Relaxed structures: amorphous Zn55Si30W15 oxide

A learned potential made each cell by melting and quenching, and DFT then relaxed it at 0 K.

A cell of the glass, with its volume free (O63Si12W6Zn21), relaxed in r2SCAN+rVV10:
102
Lattice="10.8783 0 0 0 10.8783 0 0 0 10.8783" pbc="T T T"
O 6.489 3.348 0.286
O 3.913 4.081 0.272
O 9.147 3.764 0.643
Si 7.658 4.44 0.584
Si 5.572 8.325 0.712
Zn 10.393 2.39 0.812
O 4.334 9.426 0.829
O 4.815 6.88 0.88
O 1.249 3.301 1
O 2.003 0.086 1.231
Zn 2.415 9.033 1.177
Zn 4.668 0.527 1.279
O 2.277 5.793 1.313
Si 0.824 6.51 1.367
W 2.886 3.628 1.62
O 6.829 8.588 1.671
O 3.484 1.947 1.936
O 7.267 5.304 1.91
O 10.634 5.499 2.059
O 1.099 7.951 2.111
O 10.664 1.089 2.206
Zn 3.793 6.335 2.492
Zn 7.67 7.079 2.567
O 5.839 0.365 2.792
O 8.185 1.529 2.894
W 1.726 0.724 2.971
O 9.08 9.9 3.007
Si 9.475 0.58 3.197
O 3.449 4.42 3.227
Zn 7.113 9.512 3.423
O 5.985 3.113 3.55
O 9.367 7.106 3.543
Zn 10.568 8.689 3.516
Si 10.119 5.649 3.605
Zn 7.186 4.602 3.708
O 0.92 10.231 3.716
O 1.494 2.361 3.762
O 3.252 0.252 3.944
W 6.626 1.46 4.016
O 9.057 4.54 4.131
O 6.481 7.772 4.065
O 3.829 7.058 4.249
O 0.642 5.474 4.423
O 9.946 0.873 4.724
Zn 4.555 3.851 4.833
O 5.836 5.42 4.862
Si 5.369 6.974 4.905
O 7.041 10.753 4.948
Zn 0.827 3.604 5.122
O 5.073 1.539 5.23
Zn 1.987 6.709 5.227
O 0.268 7.956 5.403
Si 3.818 0.525 5.468
O 7.859 2.288 5.455
Si 9.333 1.696 5.969
O 4.325 9.962 6.027
O 8.699 8.914 6.089
Zn 8.671 4.277 6.15
O 10.246 3.012 6.278
O 2.804 1.271 6.44
O 5.259 7.575 6.431
O 1.823 4.85 6.543
O 9.363 6.071 6.526
W 9.885 7.752 6.668
O 2.64 7.851 6.655
Zn 7.607 10.41 6.684
O 4.464 3.785 6.765
Si 4.065 8.602 6.876
O 9.128 0.699 7.217
O 7.171 4.444 7.351
Si 5.652 4.104 7.812
Zn 3.641 2.167 7.868
O 1.016 10.66 8.062
O 0.042 7.978 8.184
W 1.655 4.774 8.32
O 6.739 10.072 8.32
O 8.172 7.704 8.381
Zn 7.238 6.064 8.539
Zn 2.037 8.066 8.535
O 3.946 8.956 8.471
O 5.546 2.699 8.734
O 10.82 4.738 8.767
O 5.351 5.408 8.757
O 2.346 3.263 8.876
Zn 9.215 0.646 9.148
O 2.51 6.161 9.152
Si 7.53 8.952 9.201
Zn 4.95 10.365 9.3
O 3.162 0.754 9.474
O 7.975 1.923 9.615
W 1.488 0.117 9.672
O 8.854 9.65 9.909
Si 6.48 2.156 10.03
Zn 10.306 8.402 10.022
O 6.268 8.404 10.107
O 0.051 1.15 10.172
Zn 4.242 5.78 10.241
O 1.451 9.187 10.225
O 7.925 5.551 10.285
Zn 9.864 5.22 10.353
O 5.663 0.833 10.536
O 0.064 6.791 10.821

A cell of the glass, with its volume free (O60Si12W5Zn21), relaxed in r2SCAN+rVV10:
98
Lattice="10.8362 0 0 0 10.8362 0 0 0 10.8362" pbc="T T T"
W 9.604 10.52 0.041
W 3.455 4.835 0.056
Zn 0.801 7.737 0.279
Si 1.013 2.257 0.395
Zn 6.14 7.135 0.541
O 7.689 6.101 0.647
O 10.307 6.34 0.66
O 4.741 8.563 0.744
O 8.137 0.641 0.812
O 10.794 1.071 0.773
O 2.216 5.79 0.933
O 4.139 3.569 1.172
Si 5.675 2.918 1.319
O 1.869 8.925 1.423
O 5.567 1.334 1.554
O 1.064 3.217 1.749
O 9.815 9.738 1.783
W 3.526 8.835 2.07
O 6.911 9.16 2.415
Zn 6.986 0.399 2.478
Zn 9.789 5.871 2.513
O 6.356 3.677 2.566
Zn 10.118 0.501 2.876
O 9.622 3.996 2.929
Zn 2.202 5.991 2.859
O 6.125 6.534 2.928
O 3.541 7.408 3.104
O 3.942 10.187 3.134
Si 0.245 3.304 3.156
O 8.775 7.297 3.3
Zn 10.391 8.604 3.299
O 0.553 6.877 3.408
O 8.43 1.253 3.603
W 7.036 7.897 3.626
Zn 7.943 3.159 3.668
O 3.412 4.669 3.8
Zn 5.389 4.83 3.83
O 0.26 1.865 3.858
O 0.965 4.303 4.243
O 6.177 0.178 4.33
O 0.095 10.026 4.499
O 5.603 8.473 4.77
Si 2.407 4.425 5.038
O 8.206 9.024 5.025
O 7.116 4.173 5.099
Zn 7.976 0.146 5.161
W 4.75 10.241 5.177
O 3.73 0.97 5.298
Zn 0.466 6.59 5.3
Zn 10.729 0.988 5.54
O 3.293 9.056 5.505
O 5.122 5.625 5.736
O 7.426 6.749 5.705
Zn 1.457 9.68 5.817
O 2.147 5.791 5.925
Zn 4.109 7.244 5.933
O 2.62 3.214 6.058
Si 6.673 5.293 6.177
Si 8.453 7.924 6.203
O 9.909 7.248 6.378
Si 2.853 1.664 6.501
O 1.487 0.809 6.607
O 9.089 0.823 6.572
O 5.461 10.328 6.809
O 1.187 8.572 7.365
O 8.057 8.697 7.567
O 6.96 5.048 7.718
O 3.748 1.642 7.839
O 3.523 7.253 7.799
Zn 5.633 1.09 7.929
O 9.762 2.962 7.887
Si 8.919 1.565 8.011
Zn 2.306 5.585 7.958
O 0.32 5.205 8.197
Zn 10.718 7.218 8.233
O 7.346 1.926 8.308
Si 2.399 8.27 8.422
Si 10.404 4.001 8.957
Zn 7.091 3.879 9.131
Si 7.824 8.307 9.116
O 3.094 9.548 9.115
O 9.557 0.734 9.249
O 3.02 4.344 9.243
O 8.982 7.126 9.343
O 1.617 7.23 9.439
O 6.33 7.817 9.42
Zn 4.963 9.138 9.531
O 5.25 0.198 9.621
Zn 3.283 0.671 9.551
O 9.085 4.584 9.804
O 0.456 3.224 10.044
O 8.111 9.512 10.129
O 10.693 9.249 10.21
Zn 6.609 0.993 10.603
Si 8.99 6.028 10.603
O 6.367 3.097 10.683
O 4.793 5.913 10.672
O 2.428 1.683 10.833

A cell of the glass, with its volume free (O61Si11W6Zn21), relaxed in r2SCAN+rVV10:
99
Lattice="10.888 0 0 0 10.888 0 0 0 10.888" pbc="T T T"
W 2.222 10.808 0.191
Zn 1.419 3.317 0.289
Si 6.922 7.705 0.397
Zn 10.122 9.617 0.489
Zn 1.898 7.52 0.594
W 6.005 1.462 0.661
O 7.256 2.808 0.668
O 3.908 10.337 0.657
O 2.044 1.546 0.879
O 1.297 9.379 0.915
Zn 9.808 5.68 1.128
O 8.198 7.136 1.197
O 6.71 0.018 1.36
O 5.896 4.968 1.441
O 5.606 8.007 1.375
O 0.675 4.641 1.536
Zn 9.31 2.767 1.588
O 4.793 2.043 1.771
O 2.739 6.289 1.776
Zn 4.628 6.444 2.04
O 9.358 9.637 2.207
O 8.86 4.385 2.504
Si 1.898 5.085 2.538
Zn 6.002 9.59 2.58
O 9.078 1.369 2.782
O 2.785 3.81 2.771
Zn 8.597 7.955 2.908
Zn 6.972 4.307 2.971
Si 9.62 10.859 3.253
O 9.992 6.755 3.445
Zn 4.189 2.907 3.47
O 0.317 10.88 3.657
O 6.972 8.443 3.84
O 1.359 5.687 3.972
O 4.8 6.697 3.956
O 1.174 8.368 3.966
O 6.418 10.783 4.141
O 5.869 3.488 4.247
Zn 9.236 5.062 4.282
O 7.376 5.838 4.283
Si 0.449 6.975 4.35
O 2.75 10.42 4.471
Si 1.223 9.875 4.561
O 8.939 10.286 4.675
O 4.336 1.635 4.939
Zn 6.339 1.658 5.004
W 6.157 6.884 5.099
W 7.275 9.734 5.503
Si 3.29 0.631 5.562
O 5.42 8.743 5.819
O 9.674 1.968 5.874
O 0.003 6.917 5.9
O 7.664 7.856 6.043
O 9.286 4.484 6.113
O 0.659 9.879 6.103
Zn 5.504 3.96 6.239
O 2.049 1.351 6.277
Zn 9.918 0.112 6.44
Zn 0.574 2.456 6.493
O 7.142 2.835 6.469
O 5.671 5.88 6.484
O 6.679 0.102 6.589
Si 8.723 3.045 6.699
Zn 9.475 7.892 6.843
O 3.884 10.655 6.82
O 8.709 9.679 7.142
Zn 10.689 5.39 7.181
Si 4.603 9.236 7.167
O 1.185 4.076 7.296
O 3.906 3.643 7.4
O 3.356 8.21 7.401
Zn 1.634 10.669 7.616
O 0.044 1.004 8.052
Si 2.578 4.288 8.133
O 9.182 2.888 8.272
O 2.65 5.882 8.38
O 9.803 6.62 8.357
O 5.545 9.321 8.441
Si 2.647 7.472 8.653
O 1.103 8.022 8.711
Zn 7.795 9.692 8.874
Zn 4.416 2.667 9.028
O 2.443 10.805 9.307
O 5.976 3.918 9.394
Si 10.576 7.545 9.447
W 9.897 1.524 9.515
O 2.575 3.475 9.567
O 8.363 0.664 9.687
O 9.649 8.836 9.714
O 5.266 1.245 9.914
O 3.32 7.839 10.084
O 6.41 6.512 10.242
Zn 4.881 9.153 10.246
O 0.045 0.339 10.525
O 6.992 9.065 10.472
O 8.561 4.85 10.557
W 6.814 4.756 10.699
O 10.302 2.823 10.77
O 0.126 6.841 10.851

A cell of the glass, with its volume free (O60Si12W5Zn21), relaxed in r2SCAN+rVV10:
98
Lattice="10.726 0 0 0 10.726 0 0 0 10.726" pbc="T T T"
Zn 0.749 5.982 0.015
O 7.293 4.714 0.142
Zn 5.412 7.01 0.194
O 4.014 8.462 0.175
Si 1.533 2.995 0.424
Zn 0.833 10.646 0.424
Zn 6.825 2.868 0.518
O 0.619 8.638 0.614
O 3.122 3.224 0.682
O 7.2 7.425 0.821
O 4.53 5.504 1.048
O 4.755 0.289 1.074
O 8.419 2.026 1.244
W 8.304 5.8 1.163
Si 8.549 0.412 1.373
W 3.788 9.592 1.555
Si 4.164 4.007 1.652
O 10.077 0.055 1.783
O 0.833 2.985 1.891
O 5.435 3.014 1.869
O 1.145 6.096 1.928
O 2.207 10.522 1.863
O 9.386 4.699 2.084
O 9.557 7.304 2.136
W 0.541 7.859 2.209
Zn 7.047 8.7 2.219
O 7.368 10.608 2.333
Zn 9.677 2.866 2.425
Zn 3.685 6.523 2.525
O 2.595 8.045 2.526
Zn 5.777 1.091 2.64
O 7.138 5.644 2.742
O 5.033 9.078 2.781
Zn 1.333 4.467 3.026
O 3.313 4.49 3.019
Zn 0.552 0.155 3.301
O 0.445 8.884 3.747
O 5.051 6.706 3.975
O 7.541 8.298 3.974
O 9.899 1.777 4.063
O 7.171 1.896 4.09
Si 6.376 5.708 4.144
O 4.462 1.071 4.233
O 1.757 0.91 4.591
O 5.56 4.403 4.645
Zn 4.91 8.477 4.711
Si 8.498 1.418 4.836
O 0.6 4.17 4.792
Zn 5.598 2.582 4.948
Si 3.228 0.365 5.022
Zn 3.714 5.127 5.043
O 3.243 9.468 5.023
Zn 1.748 8.246 5.137
O 1.959 6.284 5.243
Si 7.643 9.243 5.227
O 8.574 10.562 5.175
Zn 0.764 2.363 5.352
O 7.376 6.016 5.39
O 10.021 6.355 5.556
O 6.121 9.648 5.711
Si 0.644 5.462 5.801
O 3.34 3.469 6.052
Si 8.575 6.679 6.221
O 8.557 2.19 6.289
O 8.306 8.303 6.406
O 4.462 6.788 6.477
O 3.381 0.795 6.636
O 0.847 8.561 6.854
O 5.501 2.072 7.014
Zn 5.785 0.13 7.123
Si 3.845 2.346 7.073
O 0.348 1.978 7.233
O 0.654 5.012 7.366
Si 9.506 2.105 7.63
O 5.993 4.642 7.688
O 8.476 6.294 7.783
W 5.018 6.083 7.994
Zn 7 3.147 8.168
O 8.975 3.394 8.446
Zn 2.113 4.325 8.45
O 9.085 0.777 8.452
O 3.098 2.576 8.484
Zn 7.772 8.156 8.516
O 6.874 10.039 8.481
Zn 1.632 1.237 8.551
W 0.618 8.584 8.602
Zn 9.726 5.147 8.688
O 3.593 5.539 8.882
O 5.966 7.284 8.985
O 9.617 8.643 8.951
O 1.33 7.083 9.245
O 1.46 10.106 9.161
Si 7.735 0.417 9.309
O 6.853 1.779 9.555
O 1.068 4.196 10.129
O 1.112 1.645 10.384
O 9.537 6.033 10.46
O 8.257 10.445 10.657
